Relaxed structures: P63/mmc Mg(10-10) on Fm-3m HfN(100)

3 cells of Mg(10-10) on 5 of HfN(100), with [1-210] along [011]; the film is strained by +1.6% and +1.6% in the plane and −0.9% along its normal. The learned potential PET-MAD placed the film on the substrate, for up to three pairs of terminations. DFT then relaxed up to 6 Å on each side of the interface, with the rest of the substrate held and the rest of the film rigid, and the same atoms of each slab alone.

The interface (Hf30Mg30N30), relaxed in r2SCAN+rVV10:
90
Lattice="3.192 0 0 0 15.9599 0 0 0 38.4" pbc="T T F"
N 0.007 0 6.594
N 0.007 3.192 6.594
N 0.007 6.384 6.594
N 0.007 9.576 6.594
N 0.007 12.768 6.594
Hf 1.601 1.596 6.795
Hf 1.601 4.788 6.795
Hf 1.601 7.98 6.795
Hf 1.601 11.172 6.795
Hf 1.601 14.364 6.795
N 1.6 1.595 8.933
N 1.6 4.787 8.933
N 1.6 7.979 8.933
N 1.6 11.171 8.933
N 1.6 14.363 8.933
Hf 0.002 -0.001 8.954
Hf 0.002 3.191 8.954
Hf 0.002 6.383 8.954
Hf 0.002 9.575 8.954
Hf 0.002 12.767 8.954
N 0 0 11.206
Hf 1.596 1.596 11.206
N 0 3.192 11.206
Hf 1.596 4.788 11.206
N 0 6.384 11.206
Hf 1.596 7.98 11.206
N 0 9.576 11.206
Hf 1.596 11.172 11.206
N 0 12.768 11.206
Hf 1.596 14.364 11.206
N 1.596 1.589 13.432
N 1.596 4.789 13.398
N 1.596 7.988 13.429
N 1.596 11.175 13.435
N 1.596 14.364 13.447
Hf 0 3.185 13.477
Hf 0 6.391 13.471
Hf 0 9.585 13.478
Hf 0 12.768 13.487
Hf 0 15.956 13.506
Hf 1.596 4.804 15.643
Hf 1.596 1.589 15.707
N 0 3.195 15.742
Hf 1.595 7.985 15.692
Hf 1.595 11.162 15.703
Hf 1.596 14.373 15.735
N 0 0.003 15.831
N 3.192 6.391 15.752
N 3.192 9.573 15.784
N 3.192 12.769 15.787
Hf 0 3.264 17.911
N 1.596 4.807 17.855
Hf 0 6.35 17.949
N 1.596 11.14 17.936
N 1.596 1.64 17.987
N 1.596 7.95 17.956
Hf 0 9.57 18.018
Hf 3.192 12.708 17.997
N 1.596 14.375 17.972
Hf 0 0.035 18.066
Mg 1.596 14.065 20.191
Mg 1.596 2.222 20.306
Mg 1.597 7.881 20.264
Mg 1.595 11.021 20.467
Mg 0.002 5.114 20.986
Mg 0.001 0.078 21.483
Mg 0.001 13.069 22.771
Mg 0.002 7.947 22.927
Mg 0.002 2.654 23.039
Mg 1.598 5.276 23.745
Mg 1.597 10.548 23.754
Mg 1.597 15.796 23.954
Mg 1.598 2.553 25.676
Mg 1.598 7.873 25.676
Mg 1.598 13.193 25.676
Mg 0.002 5.213 26.553
Mg 0.002 10.533 26.553
Mg 0.002 15.852 26.553
Mg 0 2.554 28.422
Mg 0 7.874 28.422
Mg 0 13.194 28.422
Mg 1.595 5.212 29.219
Mg 1.595 10.532 29.219
Mg 1.595 15.852 29.219
Mg 1.595 2.55 31.177
Mg 1.595 7.87 31.177
Mg 1.595 13.19 31.177
Mg 3.191 5.209 31.873
Mg 3.191 10.529 31.873
Mg 3.191 15.849 31.873

The strained slab of P63/mmc Mg(10-10) alone (Mg30), relaxed in r2SCAN+rVV10:
30
Lattice="3.192 0 0 0 15.9599 0 0 0 25.6" pbc="T T F"
Mg 1.596 2.572 7.045
Mg 1.596 7.89 7.043
Mg 1.597 13.212 7.048
Mg 0 5.232 7.735
Mg 0.002 10.553 7.737
Mg 0.001 15.871 7.735
Mg 0 2.575 9.697
Mg 0 7.895 9.697
Mg 0.001 13.214 9.7
Mg 1.598 5.234 10.49
Mg 1.597 10.556 10.491
Mg 1.597 15.876 10.491
Mg 1.599 2.573 12.361
Mg 1.599 7.893 12.361
Mg 1.599 13.213 12.361
Mg 0.003 5.233 13.237
Mg 0.003 10.553 13.237
Mg 0.003 15.873 13.237
Mg 0.001 2.575 15.107
Mg 0.001 7.894 15.107
Mg 0.001 13.214 15.107
Mg 1.596 5.233 15.904
Mg 1.596 10.553 15.904
Mg 1.596 15.873 15.904
Mg 1.596 2.571 17.861
Mg 1.596 7.89 17.861
Mg 1.596 13.21 17.861
Mg 0 5.23 18.557
Mg 0 10.55 18.557
Mg 0 15.87 18.557
